Relaxed structures from a DFT study of the reaction NH2N(CH3)2(g) → NH2* + N(CH3)2* (dissociative adsorption; NH2 goes to the N atom and N(CH3)2 to the Ga atom) at two top atoms that surface each other across a trough (bare Ga and bare N) on clean GaN(10-10)

They can include metastable forms and reference structures, such as a clean host or a free molecule. Learned potentials proposed many of the starting structures, and made any amorphous part.

A slab (C2Ga48H24N50), relaxed in r2SCAN+rVV10 with the first 48 atoms held:
124
Lattice="12.7076 0 0 0 10.3482 0 0 0 25" pbc="T T F"
H 0 4.658 6
H 3.177 4.658 6
H 6.354 4.658 6
H 9.531 4.658 6
H 0 9.832 6
H 3.177 9.832 6
H 6.354 9.832 6
H 9.531 9.832 6
H 0 2.281 6.529
H 3.177 2.281 6.529
H 6.354 2.281 6.529
H 9.531 2.281 6.529
H 0 7.455 6.529
H 3.177 7.455 6.529
H 6.354 7.455 6.529
H 9.531 7.455 6.529
Ga 0 0 7.483
Ga 3.177 0 7.483
Ga 6.354 0 7.483
Ga 9.531 0 7.483
N 0 1.949 7.483
N 3.177 1.949 7.483
N 6.354 1.949 7.483
N 9.531 1.949 7.483
Ga 0 5.174 7.483
Ga 3.177 5.174 7.483
Ga 6.354 5.174 7.483
Ga 9.531 5.174 7.483
N 0 7.123 7.483
N 3.177 7.123 7.483
N 6.354 7.123 7.483
N 9.531 7.123 7.483
Ga 1.589 2.587 8.4
Ga 4.765 2.587 8.4
Ga 7.942 2.587 8.4
Ga 11.119 2.587 8.4
N 1.589 4.536 8.4
N 4.765 4.536 8.4
N 7.942 4.536 8.4
N 11.119 4.536 8.4
Ga 1.589 7.761 8.4
Ga 4.765 7.761 8.4
Ga 7.942 7.761 8.4
Ga 11.119 7.761 8.4
N 1.589 9.71 8.4
N 4.765 9.71 8.4
N 7.942 9.71 8.4
N 11.119 9.71 8.4
N 1.6 1.928 10.234
N 4.763 1.924 10.211
N 7.948 1.925 10.211
N 11.113 1.928 10.23
Ga 1.59 5.127 10.248
Ga 4.763 5.129 10.244
Ga 7.946 5.129 10.243
N 1.587 7.096 10.221
N 4.759 7.095 10.217
N 7.949 7.095 10.216
N 11.118 7.097 10.223
Ga 1.588 10.313 10.249
Ga 4.759 10.315 10.236
Ga 7.948 10.317 10.235
Ga 11.116 5.128 10.25
Ga 11.117 10.313 10.25
Ga 0.003 2.585 11.11
Ga 3.202 2.582 11.141
Ga 6.355 2.593 11.104
Ga 9.514 2.586 11.135
N 6.355 4.531 11.149
Ga 6.355 7.745 11.088
Ga -0.001 7.761 11.104
Ga 3.174 7.761 11.103
Ga 9.53 7.76 11.107
N 6.356 9.678 11.131
N 0 4.522 11.168
N 3.178 4.518 11.165
N 9.528 4.523 11.172
N 3.178 9.7 11.171
N 9.524 9.698 11.177
N 12.706 9.698 11.172
N 6.364 1.907 12.904
N 0.007 1.909 13.006
N 9.516 1.914 13.029
N 3.176 7.074 12.992
N 6.36 7.081 12.981
N 9.519 7.086 13.003
N 12.705 7.081 12.997
Ga 6.342 10.319 12.992
N 3.217 1.913 13.051
Ga 0 5.131 13.089
Ga 3.2 5.114 13.085
Ga 6.359 5.117 13.067
Ga 9.501 5.122 13.098
Ga -0.001 10.31 13.097
Ga 3.179 10.317 13.093
Ga 9.526 10.321 13.093
Ga 1.607 2.727 13.638
Ga 11.116 2.732 13.63
Ga 1.591 7.898 13.626
Ga 4.769 7.893 13.607
Ga 7.932 7.914 13.627
Ga 11.115 7.9 13.629
Ga 4.849 2.68 13.783
Ga 7.905 2.676 13.781
N 1.594 4.52 13.897
N 4.777 4.517 13.896
N 7.927 4.516 13.92
N 11.113 4.524 13.896
N 1.592 9.689 13.908
N 4.784 9.687 13.885
N 7.91 9.716 13.924
N 11.112 9.691 13.909
H 7.247 0.722 15.252
N 7.214 1.72 15.556
N 5.843 2.152 15.814
H 5.058 0.216 15.98
H 6.54 4.122 16.001
H 7.745 1.794 16.426
C 5.124 1.123 16.583
C 5.932 3.416 16.566
H 4.931 3.825 16.67
H 4.115 1.494 16.771
H 5.623 0.941 17.542
H 6.37 3.226 17.555

A slab (C2Ga48H24N50), relaxed in r2SCAN+rVV10 with the first 48 atoms held:
124
Lattice="12.7076 0 0 0 10.3482 0 0 0 25" pbc="T T F"
H 0 4.658 6
H 3.177 4.658 6
H 6.354 4.658 6
H 9.531 4.658 6
H 0 9.832 6
H 3.177 9.832 6
H 6.354 9.832 6
H 9.531 9.832 6
H 0 2.281 6.529
H 3.177 2.281 6.529
H 6.354 2.281 6.529
H 9.531 2.281 6.529
H 0 7.455 6.529
H 3.177 7.455 6.529
H 6.354 7.455 6.529
H 9.531 7.455 6.529
Ga 0 0 7.483
Ga 3.177 0 7.483
Ga 6.354 0 7.483
Ga 9.531 0 7.483
N 0 1.949 7.483
N 3.177 1.949 7.483
N 6.354 1.949 7.483
N 9.531 1.949 7.483
Ga 0 5.174 7.483
Ga 3.177 5.174 7.483
Ga 6.354 5.174 7.483
Ga 9.531 5.174 7.483
N 0 7.123 7.483
N 3.177 7.123 7.483
N 6.354 7.123 7.483
N 9.531 7.123 7.483
Ga 1.589 2.587 8.4
Ga 4.765 2.587 8.4
Ga 7.942 2.587 8.4
Ga 11.119 2.587 8.4
N 1.589 4.536 8.4
N 4.765 4.536 8.4
N 7.942 4.536 8.4
N 11.119 4.536 8.4
Ga 1.589 7.761 8.4
Ga 4.765 7.761 8.4
Ga 7.942 7.761 8.4
Ga 11.119 7.761 8.4
N 1.589 9.71 8.4
N 4.765 9.71 8.4
N 7.942 9.71 8.4
N 11.119 9.71 8.4
N 1.597 1.928 10.225
N 4.764 1.922 10.219
N 7.932 1.928 10.226
N 11.118 1.923 10.219
Ga 1.59 5.129 10.245
Ga 4.766 5.129 10.245
Ga 7.941 5.128 10.245
Ga 11.119 5.132 10.247
N 1.586 7.096 10.218
N 4.766 7.097 10.219
N 7.945 7.096 10.218
N 11.12 7.098 10.222
Ga 1.587 10.314 10.242
Ga 4.767 10.312 10.24
Ga 7.943 10.314 10.244
Ga 11.119 10.307 10.248
Ga 0.002 2.586 11.101
Ga 3.195 2.587 11.135
Ga 6.333 2.585 11.138
Ga 9.526 2.586 11.102
Ga 0.001 7.761 11.105
Ga 3.175 7.756 11.099
Ga 6.357 7.758 11.1
Ga 9.53 7.761 11.105
N 0 4.523 11.166
N 3.177 4.523 11.159
N 6.355 4.521 11.157
N 9.531 4.522 11.165
N 0.003 9.697 11.168
N 3.177 9.693 11.155
N 6.354 9.694 11.159
N 9.529 9.697 11.167
N 3.189 1.91 13.008
N 6.332 1.912 13.011
N 9.531 1.905 12.994
N 12.701 1.905 12.992
N 0.003 7.082 12.999
N 3.171 7.078 12.988
N 6.362 7.076 12.986
N 9.53 7.081 12.998
Ga 0.005 5.133 13.088
Ga 3.199 5.119 13.079
Ga 6.337 5.117 13.076
Ga 9.525 5.132 13.089
Ga 0.002 10.308 13.09
Ga 3.174 10.315 13.051
Ga 6.358 10.318 13.064
Ga 9.53 10.308 13.091
Ga 1.591 2.724 13.607
Ga 7.932 2.722 13.613
Ga 11.116 2.732 13.628
Ga 1.592 7.906 13.629
Ga 4.768 7.88 13.613
Ga 7.94 7.904 13.628
Ga 11.119 7.9 13.632
Ga 4.757 2.675 13.875
N 1.596 4.513 13.892
N 4.769 4.528 13.895
N 7.937 4.513 13.894
N 11.12 4.522 13.895
N 1.599 9.699 13.906
N 4.766 9.677 13.879
N 7.936 9.696 13.904
N 11.12 9.691 13.899
H 4.285 0.16 15.547
H 6.502 1.02 15.855
N 4.684 2.085 15.888
H 2.978 1.036 15.952
N 3.947 0.87 16.222
H 6.64 2.779 16.186
H 3.054 3.365 16.272
C 6.06 1.872 16.375
H 4.64 4.096 16.476
C 4.064 3.19 16.647
H 6.034 1.663 17.447
H 4.03 2.915 17.703

A slab (C2Ga48H24N50), relaxed in r2SCAN+rVV10 with the first 48 atoms held:
124
Lattice="12.7076 0 0 0 10.3482 0 0 0 25" pbc="T T F"
H 0 4.658 6
H 3.177 4.658 6
H 6.354 4.658 6
H 9.531 4.658 6
H 0 9.832 6
H 3.177 9.832 6
H 6.354 9.832 6
H 9.531 9.832 6
H 0 2.281 6.529
H 3.177 2.281 6.529
H 6.354 2.281 6.529
H 9.531 2.281 6.529
H 0 7.455 6.529
H 3.177 7.455 6.529
H 6.354 7.455 6.529
H 9.531 7.455 6.529
Ga 0 0 7.483
Ga 3.177 0 7.483
Ga 6.354 0 7.483
Ga 9.531 0 7.483
N 0 1.949 7.483
N 3.177 1.949 7.483
N 6.354 1.949 7.483
N 9.531 1.949 7.483
Ga 0 5.174 7.483
Ga 3.177 5.174 7.483
Ga 6.354 5.174 7.483
Ga 9.531 5.174 7.483
N 0 7.123 7.483
N 3.177 7.123 7.483
N 6.354 7.123 7.483
N 9.531 7.123 7.483
Ga 1.589 2.587 8.4
Ga 4.765 2.587 8.4
Ga 7.942 2.587 8.4
Ga 11.119 2.587 8.4
N 1.589 4.536 8.4
N 4.765 4.536 8.4
N 7.942 4.536 8.4
N 11.119 4.536 8.4
Ga 1.589 7.761 8.4
Ga 4.765 7.761 8.4
Ga 7.942 7.761 8.4
Ga 11.119 7.761 8.4
N 1.589 9.71 8.4
N 4.765 9.71 8.4
N 7.942 9.71 8.4
N 11.119 9.71 8.4
N 1.594 1.927 10.223
N 4.765 1.922 10.218
N 7.933 1.928 10.226
N 11.117 1.923 10.22
Ga 1.59 5.129 10.245
Ga 4.767 5.13 10.244
Ga 7.941 5.129 10.245
Ga 11.119 5.132 10.247
N 1.587 7.096 10.219
N 4.766 7.097 10.219
N 7.945 7.096 10.219
N 11.12 7.098 10.221
Ga 1.588 10.313 10.243
Ga 4.766 10.311 10.242
Ga 7.942 10.314 10.244
Ga 11.118 10.307 10.247
Ga 0.001 2.586 11.1
Ga 3.193 2.583 11.129
Ga 6.334 2.584 11.135
Ga 9.526 2.586 11.102
Ga 0.001 7.76 11.105
Ga 3.176 7.759 11.1
Ga 6.357 7.76 11.101
Ga 9.53 7.761 11.105
N 0.002 4.522 11.168
N 3.178 4.521 11.159
N 6.354 4.521 11.158
N 9.532 4.522 11.166
N 0.001 9.696 11.166
N 3.177 9.694 11.159
N 6.355 9.696 11.161
N 9.529 9.696 11.167
N 3.183 1.909 12.998
N 6.332 1.913 13.012
N 9.53 1.905 12.995
N 12.701 1.904 12.992
N 0.002 7.079 12.999
N 3.173 7.076 12.987
N 6.362 7.077 12.987
N 9.53 7.081 12.999
Ga 0.007 5.131 13.091
Ga 3.197 5.121 13.071
Ga 6.342 5.121 13.072
Ga 9.527 5.132 13.09
Ga 0.001 10.306 13.088
Ga 3.176 10.313 13.067
Ga 6.355 10.317 13.073
Ga 9.529 10.308 13.09
Ga 1.589 2.723 13.606
Ga 7.932 2.723 13.615
Ga 11.115 2.73 13.628
Ga 1.592 7.903 13.626
Ga 4.768 7.888 13.612
Ga 7.94 7.905 13.629
Ga 11.119 7.9 13.632
Ga 4.75 2.667 13.852
N 1.601 4.512 13.902
N 4.772 4.529 13.892
N 7.937 4.514 13.894
N 11.121 4.52 13.897
N 1.594 9.694 13.901
N 4.767 9.68 13.882
N 7.937 9.696 13.905
N 11.12 9.69 13.897
H 4.163 0.242 15.927
H 2.758 1.312 15.934
N 4.629 2.282 15.908
H 4.448 4.249 15.888
H 6.404 1.16 15.98
H 6.607 2.936 16.158
C 3.765 1.171 16.335
C 5.995 2.071 16.423
H 3.122 3.494 16.393
N 4.132 3.509 16.537
H 3.719 1.153 17.427
H 5.964 1.986 17.511
